Relaxed structures: Fm-3m HfC(100) on Fm-3m TaN(100)

8 cells of HfC(100) on 9 of TaN(100), with [010] along [011]; the film is strained by +0.5% and +0.5% in the plane and +0.0% along its normal. The learned potential PET-MAD placed the film on the substrate, for up to three pairs of terminations. DFT then relaxed up to 6 Å on each side of the interface, with the rest of the substrate held and the rest of the film rigid, and the same atoms of each slab alone.

The interface (40 C, 40 Hf, 54 N and 54 Ta atoms), relaxed in r2SCAN+rVV10:
188
Lattice="9.3095 0 0 0 9.3095 0 0 0 38.4" pbc="T T F"
N 2.826 3.003 7.572
N 5.929 3.003 7.572
N 9.032 3.003 7.572
N 2.826 6.106 7.572
N 5.929 6.106 7.572
N 9.032 6.106 7.572
N 2.826 9.209 7.572
N 5.929 9.209 7.572
N 9.032 9.209 7.572
Ta 1.272 1.448 7.933
Ta 4.376 1.448 7.933
Ta 7.479 1.448 7.933
Ta 1.272 4.551 7.933
Ta 4.376 4.551 7.933
Ta 7.479 4.551 7.933
Ta 1.272 7.654 7.933
Ta 4.376 7.654 7.933
Ta 7.479 7.654 7.933
Ta 2.865 3.025 9.858
Ta 5.969 3.025 9.858
Ta 9.072 3.025 9.858
Ta 2.865 6.128 9.858
Ta 5.969 6.128 9.858
Ta 9.072 6.128 9.858
Ta 2.865 9.231 9.858
Ta 5.969 9.231 9.858
Ta 9.072 9.231 9.858
N 1.314 1.476 10.11
N 4.418 1.476 10.11
N 7.521 1.476 10.11
N 1.314 4.58 10.11
N 4.418 4.58 10.11
N 7.521 4.58 10.11
N 1.314 7.683 10.11
N 4.418 7.683 10.11
N 7.521 7.683 10.11
N 2.802 3.01 12.113
N 5.905 3.01 12.113
N 9.009 3.01 12.113
N 2.802 6.114 12.113
N 5.905 6.114 12.113
N 9.009 6.114 12.113
N 2.802 9.217 12.113
N 5.905 9.217 12.113
N 9.009 9.217 12.113
Ta 1.259 1.462 12.325
Ta 4.362 1.462 12.325
Ta 7.465 1.462 12.325
Ta 1.259 4.565 12.325
Ta 4.362 4.565 12.325
Ta 7.465 4.565 12.325
Ta 1.259 7.668 12.325
Ta 4.362 7.668 12.325
Ta 7.465 7.668 12.325
Ta 0.018 0.186 14.288
Ta 3.083 0.173 14.283
Ta 6.193 0.169 14.312
Ta 0.007 3.259 14.295
Ta 3.079 3.289 14.319
Ta 6.199 3.274 14.281
Ta 0.009 6.357 14.3
Ta 3.102 6.355 14.301
Ta 6.17 6.354 14.308
N 7.746 1.719 14.546
N 7.746 7.912 14.483
N 1.549 1.719 14.645
N 4.633 1.713 14.561
N 1.534 4.823 14.556
N 7.75 4.813 14.592
N 1.543 7.913 14.601
N 4.639 7.931 14.56
N 4.639 4.802 14.659
N 3.085 0.112 16.554
N 6.19 0.117 16.55
N 9.229 0.158 16.579
N 6.152 3.179 16.557
N 0.026 3.251 16.603
N 3.003 3.281 16.605
N 3.018 6.254 16.614
N 6.133 6.359 16.575
N 9.238 6.352 16.563
Ta 7.7 7.867 16.621
Ta 4.566 1.685 16.756
Ta 7.748 1.755 16.761
Ta 7.691 4.746 16.796
Ta 1.435 4.828 16.843
Ta 4.5 7.818 16.758
Ta 1.478 7.887 16.805
Ta 1.563 1.676 16.886
Ta 4.588 4.687 16.892
N 7.699 7.914 18.637
N 4.895 1.421 18.748
Ta 2.954 0.077 18.801
Ta 0.161 0.248 18.819
N 7.654 1.57 18.829
Ta 6.221 3.367 18.812
N 1.227 5.075 18.768
Ta 6.037 6.155 18.809
N 4.744 7.974 18.82
Ta 9.193 3.21 18.858
Ta 3.106 6.42 18.873
N 7.798 4.883 19.035
N 1.441 7.81 19.053
N 1.622 1.942 19.198
N 4.356 4.675 19.204
Ta 6.289 0.021 19.424
Ta 9.055 6.561 19.447
Ta 3.522 2.769 19.504
C 6.241 0.057 21.46
C 3.859 2.438 21.524
C 8.637 6.969 21.467
C 1.573 0.063 21.582
C 8.554 2.401 21.591
C 6.237 4.716 21.578
C 3.896 7.051 21.579
Hf 3.878 0.066 21.722
Hf 8.588 0.055 21.736
Hf 1.489 2.386 21.663
Hf 6.232 2.418 21.727
Hf 8.547 4.649 21.722
C 1.59 4.706 21.67
Hf 3.91 4.804 21.662
Hf 6.242 7.017 21.731
Hf 1.648 7.061 21.721
C 3.896 0.071 23.89
C 8.569 0.057 23.898
C 1.574 2.386 23.917
Hf 3.888 2.407 23.939
C 6.224 2.4 23.892
Hf 1.587 4.71 23.95
C 3.91 4.722 23.915
C 8.561 4.711 23.922
C 1.585 7.045 23.921
C 6.239 7.036 23.896
Hf 1.582 0.073 23.963
Hf 6.235 0.06 23.96
Hf 8.572 2.395 23.971
Hf 6.224 4.715 23.963
Hf 3.902 7.034 23.968
Hf 8.581 7.025 23.951
C 1.581 0.062 26.236
Hf 3.907 0.061 26.236
C 6.235 0.062 26.236
Hf 8.562 0.061 26.236
Hf 1.58 2.388 26.236
C 3.908 2.389 26.236
Hf 6.235 2.388 26.236
C 8.563 2.389 26.236
C 1.581 4.717 26.236
Hf 3.907 4.715 26.236
C 6.235 4.717 26.236
Hf 8.562 4.715 26.236
Hf 1.58 7.043 26.236
C 3.908 7.044 26.236
Hf 6.235 7.043 26.236
C 8.563 7.044 26.236
Hf 1.581 0.061 28.511
Hf 6.236 0.061 28.511
Hf 3.909 2.389 28.511
Hf 8.563 2.389 28.511
Hf 1.581 4.716 28.511
Hf 6.236 4.716 28.511
Hf 3.909 7.043 28.511
Hf 8.563 7.043 28.511
C 3.906 0.06 28.563
C 8.561 0.06 28.563
C 1.579 2.387 28.563
C 6.234 2.387 28.563
C 3.906 4.715 28.563
C 8.561 4.715 28.563
C 1.579 7.042 28.563
C 6.234 7.042 28.563
C 1.58 0.06 30.841
Hf 3.907 0.06 30.764
C 6.235 0.06 30.841
Hf 8.562 0.06 30.764
Hf 1.58 2.388 30.764
C 3.907 2.387 30.841
Hf 6.234 2.388 30.764
C 8.562 2.387 30.841
C 1.58 4.714 30.841
Hf 3.907 4.715 30.764
C 6.235 4.714 30.841
Hf 8.562 4.715 30.764
Hf 1.58 7.042 30.764
C 3.907 7.042 30.841
Hf 6.234 7.042 30.764
C 8.562 7.042 30.841

The strained slab of Fm-3m HfC(100) alone (40 C and 40 Hf atoms), relaxed in r2SCAN+rVV10:
80
Lattice="9.3095 0 0 0 9.3095 0 0 0 22.4" pbc="T T F"
C 3.792 2.28 6.588
C 8.447 2.28 6.588
C 1.465 4.607 6.588
C 6.12 4.607 6.588
C 3.792 6.934 6.588
C 8.447 6.934 6.588
C 1.465 9.262 6.588
C 6.12 9.262 6.588
Hf 1.465 2.28 6.662
Hf 6.12 2.28 6.662
Hf 3.792 4.607 6.662
Hf 8.447 4.607 6.662
Hf 1.465 6.934 6.662
Hf 6.12 6.934 6.662
Hf 3.792 9.262 6.662
Hf 8.447 9.262 6.662
C 1.465 2.28 8.873
Hf 3.793 2.28 8.91
C 6.12 2.28 8.873
Hf 8.447 2.28 8.91
Hf 1.465 4.607 8.91
C 3.792 4.607 8.873
Hf 6.12 4.607 8.91
C 8.447 4.607 8.873
C 1.465 6.934 8.873
Hf 3.793 6.934 8.91
C 6.12 6.934 8.873
Hf 8.447 6.934 8.91
Hf 1.465 9.262 8.91
C 3.792 9.262 8.873
Hf 6.12 9.262 8.91
C 8.447 9.262 8.873
Hf 1.465 2.279 11.201
C 3.793 2.281 11.2
Hf 6.12 2.279 11.201
C 8.448 2.281 11.2
C 1.466 4.608 11.2
Hf 3.792 4.607 11.201
C 6.12 4.608 11.2
Hf 8.447 4.607 11.201
Hf 1.465 6.934 11.201
C 3.793 6.936 11.2
Hf 6.12 6.934 11.201
C 8.448 6.936 11.2
C 1.466 9.263 11.2
Hf 3.792 9.261 11.201
C 6.12 9.263 11.2
Hf 8.447 9.261 11.201
C 1.464 2.279 13.528
Hf 3.794 2.28 13.476
C 6.119 2.279 13.528
Hf 8.448 2.28 13.476
Hf 1.466 4.607 13.476
C 3.792 4.606 13.528
Hf 6.121 4.607 13.476
C 8.446 4.606 13.528
C 1.464 6.933 13.528
Hf 3.794 6.935 13.476
C 6.119 6.933 13.528
Hf 8.448 6.935 13.476
Hf 1.466 9.262 13.476
C 3.792 9.261 13.528
Hf 6.121 9.262 13.476
C 8.446 9.261 13.528
Hf 1.465 2.279 15.728
Hf 6.119 2.279 15.728
Hf 3.792 4.606 15.728
Hf 8.447 4.606 15.728
Hf 1.465 6.934 15.728
Hf 6.119 6.934 15.728
Hf 3.792 9.261 15.728
Hf 8.447 9.261 15.728
C 3.792 2.278 15.806
C 8.447 2.278 15.806
C 1.465 4.606 15.806
C 6.12 4.606 15.806
C 3.792 6.933 15.806
C 8.447 6.933 15.806
C 1.465 9.261 15.806
C 6.12 9.261 15.806
